Computed properties of Ca3PbSe4 (Imma)

This crystal was derived from Ca3SnSe4 (P4/mmm; itself a constructed crystal) by replacing Sn by Pb, then rearranging the Ca and Pb atoms into a pattern of space group Imma.

Structure relaxed by HSE06 in the program VASP. Also run on that structure: revTPSS (VASP). Relaxed separately: r2SCAN (VASP) and the machine-learned potential PET-OMat-S.

Computing times, on virtual CPUs of a shared Intel Xeon server
Method | k-points | One run
HSE06 (VASP) | 2×2×2 | 5.9 min on 8 CPUs
r2SCAN (VASP) | 4×4×4 | 3.8 min on 4 CPUs
revTPSS (VASP) | 4×4×4 | 18 min on 2 CPUs
TM (VASP) | 4×4×4 | 26 min on 4 CPUs
PET-OMat-S | n/a | under 1 s on 1 CPU
One run is the wall time to compute the 16-atom cell from scratch, at fixed geometry with those k-points, plus any analysis of its bands, orbitals and charges, which differs between methods. Semilocal runs correct the energies, forces and stresses of HSE06 (VASP) for a coarse k-mesh, and a single run's time leaves them out.

Spin-orbit coupling is left out of the properties listed below, though the crystal holds Pb. The HSE06 k-mesh is coarse, which can put its gap about 0.1 eV off.

Property | Method and value
Band gap (eV) | HSE06 gives 2.17, r2SCAN gives 1.89, revTPSS gives 1.67
Formation energy (eV/atom) | HSE06 gives −1.800, r2SCAN gives −1.895, PET-OMat-S gives −1.647
Volume per atom (Å³) | HSE06 gives 27.18, r2SCAN gives 27.23, PET-OMat-S gives 27.53
Bulk modulus (GPa) | PET-OMat-S gives 48
Harmonic-mean electron mass (m_e) | r2SCAN gives 0.217
Harmonic-mean hole mass (m_e) | r2SCAN gives 0.21

In HSE06 the gap is nearly direct in this ordered cell.

At 0 K, PET-OMat-S finds no imaginary vibration in a supercell of 64 atoms.

{"space_group": "Imma (No. 74)", "abc_angstrom": [6.017, 6.019, 24.017], "angles": [90, 90, 90], "sites": [["Ca", "4e", 0, 0.75, 0.0607], ["Ca", "4e", 0, 0.25, 0.4364], ["Ca", "4e", 0, 0.25, 0.187], ["Pb", "4e", 0, 0.25, 0.6871], ["Se", "4e", 0, 0.25, 0.5599], ["Se", "4e", 0, 0.25, 0.0631], ["Se", "4e", 0, 0.25, 0.3118], ["Se", "4e", 0, 0.75, 0.1839]]}

Ca has 6 Se at 2.96 to 3.01 Å; Pb has 6 Se at 3.01 to 3.10 Å.